Relaxed structures from a DFT study of interstitial H near the interface of Si4O5N2 on Si(001)

They can include metastable forms and reference structures, such as a clean host or a free molecule. Learned potentials proposed many of the starting structures, and made any amorphous part.

A periodic cell (H7N22O54Si154, charge -1), relaxed in r2SCAN:
237
Lattice="11.5491 0 0 0 11.5491 0 -0.5436 -0.5228 28.8671" pbc="T T T"
O 10.923 7.335 0.15
O 0.589 11.035 0.11
O 3.384 11.264 0.337
Si 10.546 11.431 0.357
Si 9.365 3.845 0.461
O 5.141 6.022 0.587
Si 2.135 3.54 0.651
Si 4.572 7.536 0.66
Si 5.016 11.237 0.658
Si 5.145 3.267 0.824
Si 9.488 7.478 1.018
Si 2.273 7.572 1.042
Si 1.91 11.257 1.084
Si 10.415 1.975 1.35
O 5.576 8.06 1.834
Si 9.593 9.651 1.93
Si 5.457 5.217 2.027
Si 1.775 5.502 2.03
Si 5.423 1.461 2.167
Si 1.768 1.767 2.176
Si 9.391 5.485 2.182
Si 5.576 9.643 2.312
Si 1.849 9.396 2.429
H 8.544 1.699 2.572
Si 11.373 1.797 3.447
Si 11.383 5.543 3.42
Si 7.395 5.585 3.389
Si 7.656 9.656 3.396
Si 7.344 1.729 3.497
Si 3.636 5.531 3.504
Si 11.339 9.447 3.522
Si 3.619 1.662 3.607
Si 3.722 9.532 3.768
Si 7.504 7.593 4.694
Si 7.422 3.694 4.813
Si 11.352 3.676 4.844
Si 11.342 7.478 4.81
Si 11.318 11.411 4.831
Si 3.657 3.637 4.896
Si 3.697 7.475 4.889
Si 7.504 11.422 4.91
Si 3.615 11.417 5.073
Si 9.396 7.51 6.144
Si 1.711 3.662 6.234
Si 9.392 3.68 6.169
Si 1.722 7.513 6.191
Si 5.639 7.526 6.194
Si 9.433 11.406 6.23
Si 5.571 3.675 6.254
Si 1.638 11.399 6.275
Si 5.596 11.37 6.291
Si 9.401 5.607 7.549
Si 9.409 9.445 7.534
Si 5.596 1.748 7.611
Si 1.701 1.76 7.615
Si 9.43 1.774 7.581
Si 1.721 5.606 7.583
Si 5.605 5.616 7.587
Si 1.689 9.444 7.554
Si 5.577 9.43 7.597
Si 3.65 1.735 8.934
Si 3.66 5.625 8.944
Si 11.332 5.613 8.935
Si 3.612 9.456 8.908
Si 7.508 9.455 8.937
Si 11.331 9.46 8.916
Si 7.512 1.741 8.955
Si 11.343 1.761 8.965
Si 7.51 5.605 8.958
Si 7.499 -0.181 10.33
Si 11.352 -0.18 10.319
Si -0.195 3.677 10.303
Si 3.66 3.66 10.274
Si 7.501 3.661 10.289
Si 3.622 7.571 10.295
Si 7.505 7.551 10.301
Si 11.351 7.566 10.288
Si 3.634 11.361 10.296
Si 1.748 3.643 11.649
Si 9.417 3.627 11.627
Si 5.576 3.669 11.639
Si 5.558 7.635 11.629
Si 9.439 7.583 11.643
Si 1.739 -0.187 11.698
Si 5.541 -0.178 11.672
Si 9.434 -0.173 11.69
Si 1.714 7.541 11.682
Si 9.461 5.593 12.857
Si 5.517 5.675 12.865
Si 5.542 1.742 13.026
Si 1.731 5.567 12.982
Si 1.725 1.74 13.07
Si 9.423 1.743 13.064
Si 1.78 9.449 13.094
Si 5.594 9.506 13.121
Si 9.426 9.477 13.083
Si 7.496 5.758 14.056
Si -0.237 5.418 14.266
Si 3.673 5.657 14.323
Si 7.46 1.712 14.39
Si 3.654 1.798 14.446
Si -0.175 9.405 14.408
Si -0.205 1.695 14.451
Si 3.693 9.446 14.538
Si 7.535 9.61 14.524
Si 7.311 3.844 15.3
Si -0.144 7.35 15.535
Si 7.511 7.536 15.602
Si -0.201 -0.253 15.816
Si 3.721 -0.113 15.826
Si 3.592 3.792 15.759
Si -0.283 3.597 15.85
Si 3.716 7.461 15.884
Si 7.605 -0.027 16.064
Si 9.051 3.848 16.76
Si 5.603 4.433 16.81
Si 9.47 7.074 16.784
Si 1.666 6.868 16.934
Si 1.731 0.165 17.03
H 1.712 1.663 17.042
Si 5.762 6.786 16.959
Si 1.685 4.361 17.073
Si 5.567 -0.052 17.319
N 9.269 5.419 17.423
Si 9.667 -0.053 17.478
O 8.289 2.75 17.795
O 1.354 7.838 18.234
O 5.348 10.1 18.22
N 5.637 1.333 18.44
O 6.023 3.946 18.36
N 9.764 7.625 18.423
O 10.236 1.108 18.526
O 6.265 6.963 18.519
O 9.461 10.226 18.471
Si 6.884 2.592 18.617
O 1.971 3.702 18.56
Si 9.688 5.997 18.955
Si 1.832 -0.062 19.364
Si 9.375 8.927 19.43
O 11.122 5.431 19.461
N 3.546 -0.114 19.627
O 3.399 8.658 19.572
Si 4.413 9.929 19.562
Si 1.789 8.366 19.691
Si 4.528 1.309 19.804
Si 7.123 7.052 19.895
Si 10.855 1.319 20.03
N 1.034 1.48 19.956
Si 1.914 3.03 20.038
N 7.785 8.656 20.016
O 7.383 2.321 20.123
N 8.472 5.917 20.131
N 1.168 9.983 20.051
N 3.477 2.52 20.577
O 1.343 7.092 20.682
O 7.545 -0.305 20.796
Si 0.432 5.691 20.822
O 10.358 9.025 20.773
O 5.4 9.695 20.821
O 10.588 -0.006 20.91
O 10.123 2.507 20.864
H 6.131 6.826 20.946
O 1.315 4.285 20.98
Si 7.006 9.741 21.07
Si 7.038 1.177 21.242
Si -0.114 10.196 21.184
N 5.358 1.144 21.355
Si 9.002 5.647 21.741
N 10.738 5.861 22.029
H 2.883 0.538 22.099
Si 3.875 1.614 22.086
Si 9.245 2.676 22.245
O 8.604 4.156 22.225
O 7.999 1.644 22.455
O 8.093 6.708 22.558
O 7.319 9.284 22.603
O 0.553 10.389 22.659
Si 7.232 7.833 23.327
O 5.646 7.446 23.373
O 10.201 2.46 23.514
O 3.967 2.057 23.651
H 1.251 4.725 23.739
Si 10.966 6.171 23.716
O 10.826 7.76 24.043
Si 1.033 10.914 24.149
N 0.884 5.493 24.286
O 3.247 8.127 24.333
O 2.545 -0.057 24.363
H 7.083 4.391 24.364
O 9.646 5.558 24.456
O 0.093 0.593 24.592
Si 4.719 7.537 24.701
Si 3.6 1.055 24.928
Si 10.526 1.708 24.905
N 7.842 7.777 24.921
N 0.896 9.513 25.109
N 7.113 4.979 25.185
Si 8.387 6.115 25.327
Si 10.918 8.787 25.303
O 9.8 9.95 25.294
O 4.93 0.287 25.439
O 4.609 6.054 25.386
Si 2.219 8.546 25.541
O 9.246 0.961 25.563
N 5.391 8.644 25.832
O -0.477 2.846 25.895
Si 1.369 5.595 25.947
Si 7.072 8.86 26.044
N 7.302 10.583 26.01
O 3.03 1.976 26.125
Si 5.736 5.167 26.191
O 1.832 7.12 26.205
Si 8.944 11.034 26.169
O 2.48 4.5 26.378
O 2.982 9.427 26.647
Si 5.963 -0.061 26.667
O 10.873 7.979 26.695
N 5.088 3.697 26.809
N 8.874 6.223 26.939
Si 3.389 3.312 27.02
N 0.01 5.33 26.959
Si 4.467 9.126 27.188
O 6.508 1.326 27.298
Si -0.408 3.691 27.272
O 6.301 6.066 27.43
Si 10.465 6.572 27.411
O 7.453 8.418 27.563
O 9.365 10.953 27.727
Si 6.062 2.762 27.95
N 5.146 10.548 27.896
Si 7.635 6.832 27.965
O 9.763 3.734 28.062
O 0.678 2.927 28.17
O 4.357 7.907 28.229
O 7.391 3.465 28.521
H 1.216 7.323 28.555
N 3.144 2.986 28.721

A periodic cell (H7N22O54Si154, charge -1), relaxed in r2SCAN:
237
Lattice="11.5491 0 0 0 11.5491 0 -0.5436 -0.5228 28.8671" pbc="T T T"
O 10.9 7.296 0.157
O 3.135 11.088 0.156
O 0.329 11.31 0.287
Si 4.761 11.213 0.526
Si 10.246 11.411 0.522
Si 9.275 3.836 0.568
O 5.204 6.034 0.617
Si 2.159 3.569 0.664
Si 4.597 7.536 0.657
Si 5.098 3.284 0.797
Si 9.457 7.447 1.006
Si 2.292 7.574 1.04
Si 1.781 11.281 1.085
Si 9.645 1.815 1.825
O 5.6 8.13 1.792
Si 5.116 1.391 1.962
Si 1.786 5.52 2.043
Si 9.526 9.576 1.976
Si 5.483 5.211 2.051
Si 1.878 1.78 2.2
Si 9.381 5.513 2.227
Si 5.516 9.727 2.24
Si 1.79 9.401 2.404
H 6.66 1.561 2.594
Si 11.412 1.865 3.398
Si 7.402 5.615 3.434
Si 11.402 5.562 3.441
Si 7.594 9.693 3.38
Si 7.996 1.805 3.548
Si 3.658 5.558 3.511
Si 11.318 9.45 3.533
Si 3.64 1.702 3.678
Si 3.692 9.573 3.722
Si 7.501 7.64 4.705
Si 7.6 3.726 4.833
Si 11.348 7.498 4.83
Si 11.379 11.454 4.789
Si 7.658 -0.073 4.877
Si 3.73 3.684 4.919
Si 11.411 3.702 4.865
Si 3.709 7.521 4.869
Si 3.66 11.425 5.077
Si 1.777 3.692 6.242
Si 5.678 3.681 6.221
Si 9.486 3.746 6.225
Si 1.745 7.539 6.189
Si 9.409 7.543 6.158
Si 5.651 7.563 6.188
Si 5.691 11.434 6.223
Si 9.525 11.426 6.242
Si 1.679 11.423 6.264
Si 1.745 1.782 7.612
Si 5.647 1.774 7.597
Si 9.482 1.803 7.582
Si 1.77 5.637 7.588
Si 5.674 5.632 7.558
Si 9.468 5.662 7.596
Si 1.727 9.472 7.553
Si 5.649 9.49 7.558
Si 9.491 9.471 7.553
Si 3.7 1.759 8.924
Si 3.726 5.642 8.924
Si -0.154 9.476 8.944
Si 3.676 9.5 8.876
Si 7.565 9.494 8.925
Si -0.159 1.788 8.969
Si 7.559 1.766 8.95
Si 7.557 5.641 8.966
Si -0.149 5.662 8.968
Si -0.15 -0.152 10.324
Si 3.679 -0.162 10.288
Si 7.543 -0.152 10.327
Si -0.149 3.706 10.305
Si 3.704 3.684 10.264
Si 7.54 3.688 10.284
Si -0.126 7.597 10.319
Si 3.688 7.603 10.264
Si 7.556 7.589 10.295
Si 1.794 3.666 11.645
Si 5.614 3.693 11.634
Si 9.457 3.651 11.622
Si 9.488 7.614 11.642
Si 5.608 7.669 11.621
Si 1.786 -0.164 11.697
Si 5.583 -0.153 11.668
Si 9.475 -0.147 11.689
Si 1.789 7.57 11.684
Si 9.5 5.619 12.849
Si 5.556 5.701 12.856
Si 5.577 1.765 13.022
Si 1.782 5.591 12.977
Si 1.765 1.764 13.069
Si 9.459 1.768 13.063
Si 1.828 9.476 13.099
Si 5.632 9.534 13.123
Si 9.467 9.504 13.085
Si 7.535 5.777 14.05
Si -0.195 5.444 14.256
Si 3.716 5.676 14.323
Si -0.169 1.716 14.448
Si 7.493 1.731 14.387
Si 3.691 1.821 14.447
Si -0.134 9.429 14.408
Si 3.731 9.473 14.543
Si 7.572 9.634 14.523
Si 7.336 3.863 15.295
Si -0.114 7.371 15.531
Si 7.538 7.555 15.592
Si -0.176 -0.229 15.817
Si 3.747 -0.09 15.829
Si -0.252 3.619 15.842
Si 3.625 3.812 15.761
Si 3.742 7.482 15.879
Si 7.63 -0.007 16.064
Si 9.076 3.862 16.753
Si 5.633 4.451 16.811
Si 9.494 7.092 16.772
Si 5.785 6.804 16.945
Si 1.692 6.883 16.931
Si 1.754 0.186 17.032
H 1.736 1.684 17.057
Si 1.711 4.378 17.07
Si 5.588 -0.034 17.322
N 9.293 5.436 17.409
Si 9.684 -0.033 17.479
O 8.313 2.772 17.799
O 1.37 7.847 18.235
O 5.368 10.118 18.225
N 5.656 1.352 18.445
O 6.05 3.964 18.364
N 9.773 7.639 18.418
O 10.244 1.125 18.537
O 6.278 6.986 18.507
O 9.473 10.242 18.47
Si 6.908 2.607 18.62
O 1.985 3.719 18.562
Si 9.699 6.01 18.943
Si 1.844 -0.049 19.364
Si 9.382 8.939 19.422
O 11.13 5.442 19.457
N 3.56 -0.099 19.627
O 3.411 8.672 19.572
Si 4.426 9.943 19.561
Si 1.802 8.378 19.691
Si 4.54 1.325 19.803
Si 7.132 7.061 19.882
Si 10.865 1.327 20.04
N 1.043 1.491 19.962
Si 1.919 3.043 20.037
N 7.795 8.665 20.017
O 7.407 2.319 20.125
N 8.475 5.918 20.113
N 1.179 9.994 20.054
N 3.48 2.529 20.58
O 1.347 7.105 20.685
O 7.552 -0.303 20.814
Si 0.435 5.704 20.819
O 10.365 9.026 20.766
O 5.406 9.704 20.824
O 10.593 -0.004 20.909
O 10.145 2.504 20.903
H 6.138 6.83 20.93
O 1.316 4.297 20.982
Si 7.011 9.741 21.075
Si 7.044 1.183 21.246
Si -0.111 10.197 21.176
N 5.364 1.163 21.359
Si 8.999 5.641 21.719
N 10.728 5.875 22.017
H 2.901 0.518 22.09
Si 3.871 1.615 22.082
O 8.61 4.152 22.219
Si 9.246 2.671 22.268
O 7.995 1.646 22.468
O 8.088 6.694 22.544
O 7.311 9.268 22.608
O 0.532 10.38 22.661
O 5.634 7.409 23.34
Si 7.219 7.809 23.312
O 3.919 2.062 23.65
O 10.165 2.45 23.569
H 1.166 4.685 23.731
Si 10.927 6.171 23.706
O 10.76 7.753 24.066
Si 0.988 10.89 24.158
H 7.072 4.371 24.328
N 0.825 5.464 24.28
O 3.207 8.051 24.286
O 2.489 -0.057 24.363
O 9.621 5.531 24.446
O 0.023 0.543 24.626
Si 4.691 7.487 24.656
Si 3.56 1.044 24.915
Si 10.465 1.665 24.949
N 7.822 7.744 24.912
N 0.856 9.472 25.098
N 7.101 4.942 25.161
O 4.591 6.006 25.346
Si 8.367 6.083 25.317
Si 10.88 8.758 25.344
O 4.9 0.27 25.385
Si 2.173 8.475 25.489
O 9.768 9.921 25.46
O 9.183 0.925 25.608
N 5.361 8.595 25.786
Si 1.312 5.538 25.935
O 11 2.779 25.976
Si 7.035 8.823 26.023
N 7.24 10.547 26.015
O 3.017 1.94 26.146
Si 5.722 5.132 26.156
O 1.777 7.063 26.177
O 2.446 4.453 26.306
Si 8.863 11.021 26.26
Si 5.887 -0.096 26.641
O 2.947 9.354 26.579
O 10.873 7.911 26.715
N 5.076 3.668 26.778
N 8.857 6.164 26.938
Si 3.374 3.31 26.987
N -0.015 5.248 27.001
Si 4.423 9.063 27.132
O 6.44 1.281 27.297
Si -0.437 3.614 27.352
O 6.285 6.026 27.399
Si 10.446 6.511 27.425
O 7.423 8.377 27.543
N 5.029 10.513 27.833
Si 6.024 2.729 27.937
Si 7.61 6.793 27.947
O 9.156 11.031 27.857
O 0.632 2.818 28.25
O 4.329 7.841 28.17
O 9.799 3.617 28.256
O 7.369 3.408 28.527
H 1.23 7.285 28.546
N 3.123 3.108 28.691

A periodic cell (H7N22O54Si154, net moment 1 μB), relaxed in r2SCAN:
237
Lattice="11.5491 0 0 0 11.5491 0 -0.5436 -0.5228 28.8671" pbc="T T T"
O 10.907 7.294 0.155
O 3.173 11.128 0.193
O 0.347 11.316 0.291
Si 4.805 11.197 0.534
Si 10.261 11.405 0.513
Si 9.288 3.845 0.564
O 5.196 6.028 0.615
Si 2.164 3.577 0.657
Si 4.595 7.532 0.651
Si 5.114 3.312 0.789
Si 9.462 7.448 0.995
Si 2.289 7.579 1.027
Si 1.796 11.291 1.093
Si 9.656 1.815 1.818
O 5.592 8.107 1.805
Si 5.119 1.413 1.964
Si 1.788 5.528 2.039
Si 9.534 9.574 1.97
Si 5.482 5.225 2.058
Si 1.87 1.794 2.202
Si 9.385 5.519 2.225
Si 5.519 9.699 2.256
Si 1.794 9.402 2.4
H 6.641 1.515 2.509
Si 11.415 1.861 3.411
Si 7.407 5.619 3.432
Si 11.403 5.566 3.44
Si 7.601 9.684 3.384
Si 7.981 1.802 3.522
Si 3.654 5.564 3.511
Si 11.32 9.45 3.531
Si 3.64 1.71 3.688
Si 3.688 9.565 3.729
Si 7.5 7.635 4.711
Si 7.579 3.726 4.824
Si 11.351 7.499 4.831
Si 11.379 11.449 4.791
Si 7.641 -0.075 4.871
Si 3.724 3.696 4.926
Si 11.411 3.707 4.867
Si 3.705 7.518 4.877
Si 3.657 11.422 5.077
Si 5.683 -0.112 6.232
Si 5.671 3.679 6.231
Si 9.479 3.737 6.225
Si 1.743 7.54 6.194
Si 9.411 7.542 6.158
Si 5.647 7.564 6.192
Si 9.52 11.429 6.239
Si 1.772 3.694 6.251
Si 1.678 11.428 6.27
Si 9.477 9.472 7.549
Si 1.74 1.784 7.619
Si 5.643 1.774 7.607
Si 9.477 1.8 7.591
Si 1.765 5.639 7.593
Si 5.667 5.636 7.564
Si 9.459 5.659 7.589
Si 1.721 9.473 7.554
Si 5.639 9.489 7.562
Si 3.693 1.76 8.93
Si 3.718 5.643 8.928
Si -0.165 9.481 8.938
Si 3.667 9.502 8.88
Si 7.556 9.494 8.926
Si -0.163 1.787 8.975
Si 7.554 1.766 8.957
Si 7.552 5.638 8.966
Si -0.161 5.656 8.962
Si -0.157 -0.154 10.328
Si 3.673 -0.161 10.292
Si 7.538 -0.153 10.332
Si -0.158 3.705 10.309
Si 3.698 3.685 10.269
Si 7.534 3.689 10.288
Si -0.142 7.597 10.313
Si 3.68 7.605 10.267
Si 7.547 7.589 10.297
Si 1.787 3.666 11.648
Si 5.609 3.692 11.639
Si 9.45 3.651 11.627
Si 9.478 7.614 11.646
Si 5.599 7.668 11.624
Si 1.78 -0.163 11.7
Si 5.577 -0.153 11.671
Si 9.47 -0.148 11.693
Si 1.776 7.57 11.681
Si 9.491 5.619 12.853
Si 5.547 5.702 12.858
Si 5.572 1.765 13.026
Si 1.771 5.592 12.977
Si 1.759 1.763 13.07
Si 9.453 1.768 13.065
Si 1.821 9.474 13.097
Si 5.626 9.533 13.123
Si 9.46 9.503 13.087
Si 7.525 5.779 14.051
Si -0.203 5.442 14.257
Si 3.706 5.677 14.322
Si -0.175 1.715 14.448
Si 7.488 1.73 14.389
Si 3.684 1.819 14.448
Si -0.14 9.428 14.407
Si 3.726 9.469 14.542
Si 7.566 9.634 14.524
Si 7.331 3.863 15.294
Si -0.119 7.37 15.531
Si 7.532 7.556 15.595
Si -0.179 -0.231 15.817
Si 3.742 -0.092 15.829
Si -0.258 3.618 15.843
Si 3.619 3.812 15.76
Si 3.738 7.481 15.881
Si 7.625 -0.007 16.066
Si 9.07 3.861 16.753
Si 5.628 4.45 16.811
Si 9.49 7.09 16.774
Si 5.781 6.804 16.949
Si 1.687 6.884 16.933
Si 1.751 0.182 17.033
H 1.735 1.681 17.047
Si 1.706 4.377 17.073
Si 5.584 -0.035 17.323
N 9.289 5.434 17.407
Si 9.682 -0.035 17.481
O 8.307 2.767 17.791
O 1.366 7.848 18.232
O 5.365 10.116 18.22
N 5.653 1.35 18.442
O 6.046 3.961 18.36
N 9.771 7.637 18.415
O 10.243 1.124 18.535
O 6.275 6.982 18.508
O 9.469 10.239 18.465
Si 6.905 2.605 18.619
O 1.983 3.714 18.558
Si 9.698 6.008 18.943
Si 1.843 -0.051 19.366
Si 9.38 8.937 19.422
O 11.13 5.441 19.453
N 3.559 -0.101 19.623
O 3.41 8.669 19.566
Si 4.424 9.941 19.559
Si 1.801 8.377 19.69
Si 4.538 1.323 19.802
Si 7.13 7.059 19.884
Si 10.865 1.326 20.04
N 1.042 1.489 19.959
Si 1.919 3.041 20.036
N 7.793 8.662 20.016
O 7.407 2.319 20.122
N 8.475 5.916 20.113
N 1.179 9.993 20.052
N 3.48 2.527 20.578
O 1.348 7.103 20.681
O 7.552 -0.304 20.809
Si 0.437 5.702 20.814
O 10.364 9.024 20.763
O 5.405 9.702 20.821
O 10.593 -0.006 20.907
O 10.145 2.503 20.9
H 6.137 6.828 20.932
O 1.317 4.296 20.978
Si 7.011 9.741 21.072
Si 7.045 1.181 21.244
Si -0.112 10.195 21.176
N 5.365 1.161 21.356
Si 9.001 5.638 21.718
N 10.732 5.872 22.015
H 2.899 0.521 22.091
Si 3.873 1.615 22.08
O 8.612 4.152 22.221
Si 9.246 2.671 22.266
O 7.996 1.644 22.466
O 8.093 6.692 22.547
O 7.312 9.269 22.606
O 0.533 10.375 22.661
O 5.638 7.409 23.342
Si 7.223 7.81 23.309
O 3.926 2.059 23.65
O 10.167 2.451 23.567
H 1.199 4.707 23.72
Si 10.934 6.17 23.703
O 10.766 7.752 24.064
Si 0.993 10.889 24.154
H 7.075 4.375 24.326
N 0.834 5.466 24.28
O 3.212 8.059 24.294
O 2.496 -0.062 24.363
O 9.632 5.53 24.449
O 0.03 0.543 24.623
Si 4.696 7.49 24.655
Si 3.565 1.041 24.91
Si 10.473 1.666 24.943
N 7.827 7.744 24.911
N 0.862 9.475 25.102
N 7.106 4.943 25.161
Si 8.374 6.083 25.312
Si 10.887 8.758 25.339
O 4.903 0.269 25.393
O 4.594 6.011 25.351
Si 2.179 8.48 25.497
O 9.774 9.92 25.456
O 9.193 0.928 25.612
N 5.368 8.598 25.787
Si 1.32 5.542 25.933
O 11.011 2.777 25.974
Si 7.044 8.825 26.02
N 7.249 10.549 26.017
O 3.022 1.938 26.144
Si 5.727 5.136 26.152
O 1.788 7.066 26.187
O 2.452 4.456 26.318
Si 8.873 11.022 26.253
Si 5.898 -0.094 26.639
O 2.951 9.355 26.595
O 10.877 7.913 26.713
N 5.083 3.669 26.778
N 8.86 6.163 26.936
Si 3.381 3.306 26.98
N -0.008 5.251 26.999
Si 4.432 9.065 27.13
O 6.447 1.28 27.308
Si -0.428 3.617 27.343
O 6.287 6.024 27.404
Si 10.451 6.512 27.418
O 7.427 8.378 27.543
N 5.047 10.512 27.84
Si 6.038 2.736 27.928
Si 7.613 6.794 27.94
O 9.17 11.028 27.854
O 0.638 2.823 28.249
O 4.346 7.856 28.184
O 9.812 3.618 28.257
O 7.379 3.409 28.532
H 1.226 7.295 28.536
N 3.132 3.09 28.691

A periodic cell (H7N22O54Si154, net moment 1 μB), relaxed in r2SCAN:
237
Lattice="11.5491 0 0 0 11.5491 0 -0.5436 -0.5228 28.8671" pbc="T T T"
O 10.913 7.304 0.153
O 0.392 11.341 0.285
O 3.285 11.307 0.303
Si 10.298 11.415 0.483
Si 9.289 3.843 0.572
O 5.134 6.023 0.582
Si 4.562 7.536 0.644
Si 4.927 11.245 0.605
Si 2.189 3.557 0.651
Si 5.191 3.283 0.821
Si 9.47 7.449 0.997
Si 2.263 7.585 1.015
Si 1.835 11.344 1.112
Si 9.551 1.771 1.796
O 5.552 8.075 1.822
Si 5.458 5.241 2.029
Si 1.78 5.522 2.025
Si 9.55 9.58 1.953
Si 5.45 1.441 2.113
Si 1.823 1.823 2.227
Si 9.366 5.524 2.227
Si 5.53 9.665 2.276
Si 1.811 9.421 2.378
Si 7.547 1.669 3.213
Si 11.337 1.857 3.412
Si 7.369 5.642 3.395
Si 11.39 5.554 3.435
Si 7.614 9.656 3.381
Si 3.642 5.56 3.502
Si 11.331 9.454 3.513
Si 3.683 1.722 3.627
Si 3.686 9.565 3.733
H 8.979 3.43 3.809
Si 7.604 3.652 4.654
Si 7.492 7.621 4.707
Si 7.577 -0.069 4.82
Si 11.353 7.498 4.813
Si 11.362 11.447 4.782
Si 3.724 3.685 4.909
Si 11.387 3.7 4.875
Si 3.697 7.513 4.871
Si 3.638 11.446 5.048
Si 9.406 7.537 6.138
Si 9.477 -0.098 6.192
Si 1.769 3.684 6.234
Si 5.674 3.671 6.209
Si 9.45 3.716 6.229
Si 1.735 7.536 6.186
Si 5.638 7.561 6.185
Si 5.654 11.427 6.22
Si 1.667 -0.113 6.254
Si 5.663 5.627 7.546
Si 1.71 9.476 7.536
Si 9.443 9.485 7.51
Si 1.733 1.783 7.612
Si 5.638 1.771 7.59
Si 9.461 1.787 7.593
Si 1.755 5.63 7.576
Si 9.428 5.654 7.571
Si 5.616 9.485 7.555
Si 3.688 1.758 8.919
Si 3.708 5.635 8.912
Si 11.371 5.641 8.938
Si 3.649 9.5 8.873
Si 7.538 9.495 8.912
Si 11.359 9.49 8.904
Si 7.538 1.76 8.954
Si 11.379 1.78 8.967
Si 7.534 5.639 8.962
Si -0.166 -0.16 10.318
Si 3.665 -0.163 10.285
Si 7.526 -0.158 10.327
Si -0.169 3.701 10.299
Si 3.691 3.682 10.26
Si 7.525 3.686 10.282
Si -0.164 7.596 10.28
Si 3.667 7.599 10.254
Si 7.533 7.591 10.288
Si 9.441 3.649 11.621
Si 1.778 3.663 11.638
Si 5.6 3.69 11.634
Si 9.468 7.612 11.632
Si 5.585 7.668 11.616
Si 1.771 -0.167 11.692
Si 5.567 -0.157 11.668
Si 9.461 -0.151 11.686
Si 1.757 7.566 11.659
Si 9.484 5.619 12.845
Si 5.539 5.701 12.852
Si 5.565 1.763 13.021
Si 1.76 5.592 12.965
Si 1.751 1.76 13.063
Si 9.447 1.765 13.059
Si 1.812 9.467 13.086
Si 5.617 9.529 13.119
Si 9.454 9.499 13.079
Si 7.519 5.779 14.046
Si -0.21 5.442 14.252
Si 3.696 5.678 14.315
Si -0.18 1.713 14.444
Si 7.483 1.728 14.385
Si 3.677 1.817 14.443
Si -0.146 9.423 14.402
Si 3.717 9.464 14.537
Si 7.56 9.629 14.519
Si 7.33 3.862 15.29
Si -0.123 7.367 15.531
Si 7.53 7.553 15.595
Si -0.182 -0.234 15.813
Si 3.737 -0.096 15.825
Si -0.262 3.616 15.839
Si 3.613 3.812 15.753
Si 3.734 7.478 15.881
Si 7.623 -0.011 16.062
Si 9.068 3.861 16.752
Si 5.625 4.447 16.805
Si 9.488 7.088 16.778
Si 1.684 6.883 16.935
Si 1.748 0.177 17.033
H 1.73 1.675 17.047
Si 5.78 6.801 16.951
Si 1.703 4.375 17.071
Si 5.582 -0.04 17.319
N 9.288 5.431 17.413
Si 9.682 -0.039 17.48
O 8.305 2.763 17.786
O 1.365 7.847 18.235
O 5.362 10.111 18.216
N 5.652 1.344 18.438
O 6.043 3.955 18.353
N 9.773 7.635 18.418
O 10.244 1.12 18.532
O 6.28 6.976 18.51
O 9.471 10.236 18.466
Si 6.903 2.6 18.614
O 1.982 3.71 18.556
Si 9.7 6.006 18.949
Si 1.843 -0.055 19.368
Si 9.383 8.936 19.426
O 11.132 5.44 19.458
N 3.56 -0.105 19.622
O 3.411 8.666 19.567
Si 4.425 9.937 19.558
Si 1.802 8.374 19.694
Si 4.54 1.319 19.801
Si 7.134 7.058 19.889
Si 10.866 1.325 20.038
N 1.044 1.486 19.958
Si 1.922 3.037 20.035
N 7.796 8.661 20.017
O 7.406 2.317 20.117
N 8.482 5.919 20.123
N 1.182 9.99 20.062
N 3.484 2.524 20.577
O 1.351 7.1 20.684
O 7.556 -0.306 20.81
Si 0.441 5.698 20.819
O 10.366 9.026 20.768
O 5.408 9.7 20.82
O 10.596 -0.005 20.909
O 10.145 2.505 20.893
H 6.14 6.829 20.937
O 1.323 4.293 20.978
Si 7.013 9.74 21.074
Si 7.049 1.181 21.242
Si -0.11 10.197 21.185
N 5.368 1.157 21.354
Si 9.008 5.641 21.73
N 10.743 5.863 22.028
H 2.9 0.523 22.093
Si 3.879 1.613 22.081
O 8.616 4.153 22.226
Si 9.253 2.672 22.263
O 8.002 1.646 22.462
O 8.094 6.692 22.557
O 7.315 9.268 22.608
O 0.53 10.384 22.674
Si 7.224 7.813 23.319
O 5.637 7.423 23.362
O 10.182 2.453 23.558
O 3.942 2.055 23.651
H 1.241 4.716 23.738
Si 10.954 6.159 23.716
O 10.795 7.746 24.058
Si 1.002 10.898 24.165
H 7.068 4.379 24.334
N 0.854 5.459 24.306
O 3.22 8.086 24.327
O 2.511 -0.063 24.369
O 9.641 5.535 24.459
O 0.054 0.564 24.639
Si 4.7 7.508 24.68
Si 3.576 1.044 24.916
Si 10.48 1.676 24.941
N 7.829 7.747 24.921
N 0.871 9.486 25.119
N 7.103 4.95 25.167
Si 8.378 6.084 25.318
Si 10.897 8.758 25.329
O 4.911 0.275 25.415
O 4.594 6.024 25.368
O 9.781 9.92 25.408
Si 2.189 8.502 25.532
O 9.195 0.926 25.585
N 5.37 8.616 25.814
O 10.979 2.793 25.984
Si 1.342 5.55 25.961
Si 7.051 8.83 26.032
N 7.264 10.552 26.015
O 3.024 1.951 26.137
Si 5.726 5.144 26.164
O 1.802 7.079 26.209
Si 8.892 11.017 26.225
O 2.471 4.472 26.391
Si 5.926 -0.081 26.648
O 2.952 9.385 26.639
O 10.869 7.918 26.706
N 5.091 3.672 26.79
N 8.862 6.155 26.943
Si 3.396 3.289 27.013
N -0.002 5.26 27.006
Si 4.443 9.1 27.161
O 6.484 1.296 27.3
Si -0.404 3.623 27.353
O 6.286 6.035 27.414
Si 10.452 6.517 27.418
O 7.444 8.382 27.551
O 9.226 11.006 27.815
Si 6.075 2.752 27.923
Si 7.619 6.796 27.947
N 5.089 10.536 27.87
O 0.72 2.834 28.193
O 4.355 7.887 28.208
O 9.891 3.609 28.34
O 7.431 3.445 28.466
H 1.202 7.308 28.527
N 3.184 2.99 28.729
